Relaxed structures: P63/mmc Cr2AlC(0001) on Fm-3m LiF(100)

8 cells of Cr2AlC(0001) on 7 of LiF(100), with [11-20] along [011]; the film is strained by +0.3% and −0.7% in the plane and −0.1% along its normal. The learned potential PET-MAD placed the film on the substrate, for up to three pairs of terminations. DFT then relaxed up to 6 Å on each side of the interface, with the rest of the substrate held and the rest of the film rigid, and the same atoms of each slab alone.

The interface (16 Al, 16 C, 32 Cr, 63 F and 63 Li atoms), relaxed in r2SCAN+rVV10:
190
Lattice="2.8046 0 0 0 19.6325 0 0 0 43.2" pbc="T T F"
F 1.407 1.402 6.896
F 1.407 4.207 6.896
F 1.407 7.011 6.896
F 1.407 9.816 6.896
F 1.407 12.621 6.896
F 1.407 15.425 6.896
F 1.407 18.23 6.896
Li 0.002 2.803 6.978
Li 0.002 5.607 6.978
Li 0.002 8.412 6.978
Li 0.002 11.217 6.978
Li 0.002 14.021 6.978
Li 0.002 16.826 6.978
Li 0.002 19.631 6.978
F 0.003 -0.001 8.922
Li 1.407 1.404 8.911
F 0.003 2.804 8.922
Li 1.407 4.209 8.911
F 0.003 5.609 8.922
Li 1.407 7.013 8.911
F 0.003 8.413 8.922
Li 1.407 9.818 8.911
F 0.003 11.218 8.922
Li 1.407 12.623 8.911
F 0.003 14.023 8.922
Li 1.407 15.427 8.911
F 0.003 16.827 8.922
Li 1.407 18.232 8.911
Li 0 0 10.911
F 1.402 1.402 10.911
Li 0 2.805 10.911
F 1.402 4.207 10.911
Li 0 5.609 10.911
F 1.402 7.012 10.911
Li 0 8.414 10.911
F 1.402 9.816 10.911
Li 0 11.219 10.911
F 1.402 12.621 10.911
Li 0 14.023 10.911
F 1.402 15.425 10.911
Li 0 16.828 10.911
F 1.402 18.23 10.911
F 0 0 12.894
Li 1.402 1.402 12.894
F 0 2.805 12.894
Li 1.402 4.207 12.894
F 0 5.609 12.894
Li 1.402 7.012 12.894
F 0 8.414 12.894
Li 1.402 9.816 12.894
F 0 11.219 12.894
Li 1.402 12.621 12.894
F 0 14.023 12.894
Li 1.402 15.425 12.894
F 0 16.828 12.894
Li 1.402 18.23 12.894
Li 0 0 14.877
F 1.402 1.402 14.877
Li 0 2.805 14.877
F 1.402 4.207 14.877
Li 0 5.609 14.877
F 1.402 7.012 14.877
Li 0 8.414 14.877
F 1.402 9.816 14.877
Li 0 11.219 14.877
F 1.402 12.621 14.877
Li 0 14.023 14.877
F 1.402 15.425 14.877
Li 0 16.828 14.877
F 1.402 18.23 14.877
F 0 0 16.861
Li 1.402 1.402 16.861
F 0 2.805 16.861
Li 1.402 4.207 16.861
F 0 5.609 16.861
Li 1.402 7.012 16.861
F 0 8.414 16.861
Li 1.402 9.816 16.861
F 0 11.219 16.861
Li 1.402 12.621 16.861
F 0 14.023 16.861
Li 1.402 15.425 16.861
F 0 16.828 16.861
Li 1.402 18.23 16.861
F 1.402 9.793 18.829
Li 0 11.241 18.836
F 1.402 12.617 18.816
Li 0 14.035 18.834
F 1.402 15.436 18.823
Li 0 16.829 18.847
F 1.403 18.256 18.831
F 1.403 1.451 18.897
Li 0 2.774 18.865
F 1.402 4.21 18.898
Li 2.804 5.621 18.852
F 1.402 6.962 18.889
Li 2.804 8.435 18.863
Li 0 19.611 18.879
F 0.001 0.015 20.833
Li 1.402 4.194 20.794
F 2.803 8.398 20.815
Li 1.402 9.861 20.816
F 2.804 11.222 20.772
Li 1.402 12.646 20.809
F 0 14.026 20.77
Li 1.403 15.425 20.813
F 0 16.841 20.791
Li 1.403 1.362 20.931
Li 1.401 7.053 20.89
Li 1.403 18.212 20.859
F 0 2.881 21.043
F 2.803 5.536 21.051
F 1.401 9.864 22.737
F 1.402 12.637 22.74
F 1.402 15.412 22.736
F 1.399 7.089 22.818
Li 2.804 8.581 22.82
Li 2.804 11.288 22.769
Li 0 14.032 22.771
Li 0 16.773 22.796
F 1.404 18.19 22.798
F 1.403 1.333 22.852
Li 0.001 19.506 22.908
Li 0.001 2.537 23.138
Li 2.8 5.951 23.07
F 1.417 3.849 24.099
Al 1.416 3.883 25.965
Al 0.014 6.386 26.131
Al 1.416 8.828 26.134
Al 1.416 13.688 26.134
Al 1.416 18.548 26.137
Al 0.014 1.257 26.165
Al 0.013 11.217 26.168
Al 0.013 16.107 26.157
Cr 0.014 3.037 28.056
Cr 1.416 0.562 28.221
Cr 1.416 5.508 28.16
Cr 0.014 7.955 28.196
Cr 1.416 10.409 28.226
Cr 0.014 12.861 28.21
Cr 1.416 15.312 28.216
Cr 0.014 17.765 28.214
C 1.416 2.228 29.19
C 0.014 4.664 29.197
C 1.416 7.125 29.258
C 0.014 9.582 29.284
C 1.416 12.041 29.283
C 0.014 14.492 29.281
C 1.416 16.945 29.282
C 0.014 19.4 29.293
Cr 0.014 1.433 30.307
Cr 1.416 3.843 30.267
Cr 0.014 6.288 30.311
Cr 1.416 8.752 30.339
Cr 0.014 11.219 30.349
Cr 1.416 13.672 30.347
Cr 0.014 16.127 30.347
Cr 1.416 18.581 30.352
Al 1.416 0.58 32.406
Al 0.013 3.034 32.406
Al 1.416 5.488 32.406
Al 0.013 7.942 32.406
Al 1.416 10.396 32.406
Al 0.013 12.85 32.406
Al 1.416 15.304 32.406
Al 0.013 17.758 32.406
Cr 0.015 1.405 34.508
Cr 1.418 3.859 34.508
Cr 0.015 6.313 34.508
Cr 1.418 8.767 34.508
Cr 0.015 11.221 34.508
Cr 1.418 13.675 34.508
Cr 0.015 16.129 34.508
Cr 1.418 18.583 34.508
C 1.416 2.224 35.604
C 0.013 4.678 35.604
C 1.416 7.132 35.604
C 0.013 9.586 35.604
C 1.416 12.04 35.604
C 0.013 14.494 35.604
C 1.416 16.948 35.604
C 0.013 19.402 35.604
Cr 1.416 0.589 36.62
Cr 0.014 3.043 36.62
Cr 1.416 5.497 36.62
Cr 0.014 7.951 36.62
Cr 1.416 10.405 36.62
Cr 0.014 12.859 36.62
Cr 1.416 15.313 36.62
Cr 0.014 17.767 36.62

The strained slab of P63/mmc Cr2AlC(0001) alone (16 Al, 16 C and 32 Cr atoms), relaxed in r2SCAN+rVV10:
64
Lattice="2.8046 0 0 0 19.6325 0 0 0 24" pbc="T T F"
Al 0.015 1.376 6.814
Al 1.417 3.83 6.814
Al 0.015 6.284 6.814
Al 1.417 8.738 6.814
Al 0.015 11.192 6.814
Al 1.417 13.646 6.814
Al 0.015 16.1 6.814
Al 1.417 18.554 6.814
Cr 1.417 0.566 8.887
Cr 0.015 3.02 8.887
Cr 1.417 5.474 8.887
Cr 0.015 7.928 8.887
Cr 1.417 10.382 8.887
Cr 0.015 12.836 8.887
Cr 1.417 15.291 8.887
Cr 0.015 17.745 8.887
C 1.417 2.2 9.959
C 0.015 4.654 9.959
C 1.417 7.108 9.959
C 0.015 9.562 9.959
C 1.417 12.016 9.959
C 0.015 14.47 9.959
C 1.417 16.924 9.959
C 0.015 19.378 9.959
Cr 0.015 1.38 11.027
Cr 1.417 3.834 11.027
Cr 0.015 6.288 11.027
Cr 1.417 8.742 11.027
Cr 0.015 11.196 11.027
Cr 1.417 13.65 11.027
Cr 0.015 16.105 11.027
Cr 1.417 18.559 11.027
Al 1.417 0.556 13.106
Al 0.015 3.01 13.106
Al 1.417 5.464 13.106
Al 0.015 7.918 13.106
Al 1.417 10.372 13.106
Al 0.015 12.827 13.106
Al 1.417 15.281 13.106
Al 0.015 17.735 13.106
Cr 0.017 1.381 15.208
Cr 1.419 3.835 15.208
Cr 0.017 6.289 15.208
Cr 1.419 8.743 15.208
Cr 0.017 11.197 15.208
Cr 1.419 13.651 15.208
Cr 0.017 16.105 15.208
Cr 1.419 18.559 15.208
C 1.417 2.2 16.304
C 0.015 4.654 16.304
C 1.417 7.108 16.304
C 0.015 9.562 16.304
C 1.417 12.016 16.304
C 0.015 14.47 16.304
C 1.417 16.925 16.304
C 0.015 19.379 16.304
Cr 1.417 0.565 17.32
Cr 0.015 3.019 17.32
Cr 1.417 5.474 17.32
Cr 0.015 7.928 17.32
Cr 1.417 10.382 17.32
Cr 0.015 12.836 17.32
Cr 1.417 15.29 17.32
Cr 0.015 17.744 17.32

The interface (16 Al, 16 C, 32 Cr, 63 F and 63 Li atoms), relaxed in r2SCAN+rVV10:
190
Lattice="2.8046 0 0 0 19.6325 0 0 0 43.2" pbc="T T F"
F 1.407 1.402 7.127
F 1.407 4.207 7.127
F 1.407 7.011 7.127
F 1.407 9.816 7.127
F 1.407 12.621 7.127
F 1.407 15.425 7.127
F 1.407 18.23 7.127
Li 0.002 2.803 7.209
Li 0.002 5.607 7.209
Li 0.002 8.412 7.209
Li 0.002 11.217 7.209
Li 0.002 14.021 7.209
Li 0.002 16.826 7.209
Li 0.002 19.631 7.209
Li 1.407 1.404 9.143
Li 1.407 4.209 9.143
Li 1.407 7.013 9.143
Li 1.407 9.818 9.143
Li 1.407 12.623 9.143
Li 1.407 15.427 9.143
Li 1.407 18.232 9.143
F 0.003 -0.001 9.153
F 0.003 2.804 9.153
F 0.003 5.609 9.153
F 0.003 8.413 9.153
F 0.003 11.218 9.153
F 0.003 14.023 9.153
F 0.003 16.827 9.153
Li 0 0 11.143
F 1.402 1.402 11.143
Li 0 2.805 11.143
F 1.402 4.207 11.143
Li 0 5.609 11.143
F 1.402 7.012 11.143
Li 0 8.414 11.143
F 1.402 9.816 11.143
Li 0 11.219 11.143
F 1.402 12.621 11.143
Li 0 14.023 11.143
F 1.402 15.425 11.143
Li 0 16.828 11.143
F 1.402 18.23 11.143
F 0 0 13.126
Li 1.402 1.402 13.126
F 0 2.805 13.126
Li 1.402 4.207 13.126
F 0 5.609 13.126
Li 1.402 7.012 13.126
F 0 8.414 13.126
Li 1.402 9.816 13.126
F 0 11.219 13.126
Li 1.402 12.621 13.126
F 0 14.023 13.126
Li 1.402 15.425 13.126
F 0 16.828 13.126
Li 1.402 18.23 13.126
Li 0 0 15.109
F 1.402 1.402 15.109
Li 0 2.805 15.109
F 1.402 4.207 15.109
Li 0 5.609 15.109
F 1.402 7.012 15.109
Li 0 8.414 15.109
F 1.402 9.816 15.109
Li 0 11.219 15.109
F 1.402 12.621 15.109
Li 0 14.023 15.109
F 1.402 15.425 15.109
Li 0 16.828 15.109
F 1.402 18.23 15.109
F 0 0 17.092
Li 1.402 1.402 17.092
F 0 2.805 17.092
Li 1.402 4.207 17.092
F 0 5.609 17.092
Li 1.402 7.012 17.092
F 0 8.414 17.092
Li 1.402 9.816 17.092
F 0 11.219 17.092
Li 1.402 12.621 17.092
F 0 14.023 17.092
Li 1.402 15.425 17.092
F 0 16.828 17.092
Li 1.402 18.23 17.092
Li 2.796 -0.001 19.077
F 1.387 1.382 19.094
Li 2.785 2.798 19.083
F 1.386 4.167 19.079
Li 2.801 5.59 19.078
F 1.408 6.988 19.055
Li 0.011 8.416 19.064
F 1.409 9.844 19.054
Li 2.801 11.241 19.076
F 1.387 12.664 19.078
Li 2.785 14.032 19.082
F 1.387 15.448 19.093
Li 2.795 16.831 19.076
F 1.396 18.231 19.092
F 2.79 5.527 21.043
Li 1.431 7.007 21.013
F 0.035 8.418 20.977
Li 1.431 9.828 21.012
F 2.792 11.307 21.042
Li 1.381 1.38 21.085
F 2.745 2.742 21.113
Li 1.349 4.184 21.09
Li 1.352 12.648 21.088
F 2.746 14.089 21.113
Li 1.379 15.452 21.083
F 2.797 16.849 21.104
Li 1.389 18.232 21.077
F 2.8 19.612 21.104
F 1.485 6.977 22.871
F 1.484 9.864 22.871
Li 0.01 8.421 22.978
Li 2.547 2.816 23.105
Li 0.123 5.704 23.068
Li 0.122 11.136 23.069
Li 2.559 14.023 23.101
Li 0.045 16.849 23.084
Li 0.059 19.619 23.086
F 1.56 1.266 23.213
F 1.104 4.043 23.18
F 1.112 12.79 23.184
F 1.551 15.56 23.215
F 1.26 18.228 23.171
Cr 2.014 1.119 25.503
Cr 2.008 15.722 25.507
Cr 0.712 18.239 25.5
Cr 0.696 3.64 25.588
Cr 0.7 13.193 25.585
Cr 2.046 6.061 25.776
Cr 0.672 8.403 25.843
Cr 2.043 10.753 25.774
C 0.632 1.926 26.526
C 0.632 16.576 26.511
C 2.089 19.073 26.508
C 2.078 14.096 26.553
C 2.085 4.367 26.667
C 0.651 11.65 26.72
C 0.647 6.788 26.843
C 2.07 9.207 26.862
Cr 0.662 0.254 27.608
Cr 0.655 14.952 27.633
Cr 2.059 17.413 27.604
Cr 2.057 2.687 27.665
Cr 2.064 12.525 27.747
Cr 0.665 5.116 27.808
Cr 2.059 7.588 27.915
Cr 0.658 10.068 27.886
Al 2.061 1.033 29.769
Al 0.654 3.46 29.816
Al 0.658 13.365 29.812
Al 2.058 15.794 29.762
Al 0.656 18.232 29.752
Al 2.063 5.922 29.878
Al 0.654 8.427 29.908
Al 2.061 10.918 29.876
Cr 0.656 0.234 31.903
Cr 2.058 2.688 31.903
Cr 0.656 5.142 31.903
Cr 2.058 7.596 31.903
Cr 0.656 10.05 31.903
Cr 2.058 12.505 31.903
Cr 0.656 14.959 31.903
Cr 2.058 17.413 31.903
C 0.655 1.869 32.987
C 2.057 4.323 32.987
C 0.655 6.777 32.987
C 2.057 9.231 32.987
C 0.655 11.685 32.987
C 2.057 14.139 32.987
C 0.655 16.593 32.987
C 2.057 19.048 32.987
Cr 2.057 1.048 34.047
Cr 0.655 3.502 34.047
Cr 2.057 5.957 34.047
Cr 0.655 8.411 34.047
Cr 2.057 10.865 34.047
Cr 0.655 13.319 34.047
Cr 2.057 15.773 34.047
Cr 0.655 18.227 34.047
Al 0.655 0.235 36.223
Al 2.057 2.689 36.223
Al 0.655 5.143 36.223
Al 2.057 7.597 36.223
Al 0.655 10.051 36.223
Al 2.057 12.505 36.223
Al 0.655 14.959 36.223
Al 2.057 17.413 36.223

The strained slab of P63/mmc Cr2AlC(0001) alone (16 Al, 16 C and 32 Cr atoms), relaxed in r2SCAN+rVV10:
64
Lattice="2.8046 0 0 0 19.6325 0 0 0 24" pbc="T T F"
Cr 1.997 1.058 6.728
Cr 0.595 3.513 6.729
Cr 1.998 5.966 6.729
Cr 0.595 8.421 6.728
Cr 1.997 10.874 6.728
Cr 0.595 13.328 6.728
Cr 1.997 15.783 6.728
Cr 0.595 18.236 6.728
C 0.595 1.879 7.734
C 1.997 4.333 7.735
C 0.595 6.787 7.734
C 1.997 9.241 7.734
C 0.595 11.695 7.734
C 1.997 14.149 7.734
C 0.595 16.603 7.734
C 1.997 19.057 7.734
Cr 0.595 0.245 8.823
Cr 1.997 2.699 8.823
Cr 0.595 5.153 8.823
Cr 1.998 7.607 8.823
Cr 0.595 10.061 8.823
Cr 1.997 12.515 8.823
Cr 0.595 14.969 8.823
Cr 1.997 17.423 8.823
Al 1.997 1.063 10.913
Al 0.595 3.518 10.913
Al 1.997 5.972 10.913
Al 0.595 8.426 10.913
Al 1.997 10.88 10.913
Al 0.595 13.334 10.913
Al 1.997 15.788 10.913
Al 0.595 18.242 10.913
Cr 0.595 0.241 12.996
Cr 1.998 2.695 12.996
Cr 0.595 5.149 12.996
Cr 1.998 7.603 12.996
Cr 0.595 10.057 12.996
Cr 1.998 12.511 12.996
Cr 0.595 14.965 12.996
Cr 1.998 17.419 12.996
C 0.594 1.876 14.079
C 1.996 4.33 14.079
C 0.594 6.784 14.079
C 1.996 9.238 14.079
C 0.594 11.692 14.079
C 1.996 14.146 14.079
C 0.594 16.6 14.079
C 1.996 19.054 14.079
Cr 1.997 1.055 15.14
Cr 0.594 3.509 15.14
Cr 1.997 5.963 15.14
Cr 0.594 8.417 15.14
Cr 1.997 10.871 15.14
Cr 0.594 13.325 15.14
Cr 1.997 15.779 15.14
Cr 0.594 18.233 15.14
Al 0.594 0.241 17.316
Al 1.996 2.695 17.316
Al 0.594 5.15 17.316
Al 1.996 7.604 17.316
Al 0.594 10.058 17.316
Al 1.996 12.512 17.316
Al 0.594 14.966 17.316
Al 1.996 17.42 17.316
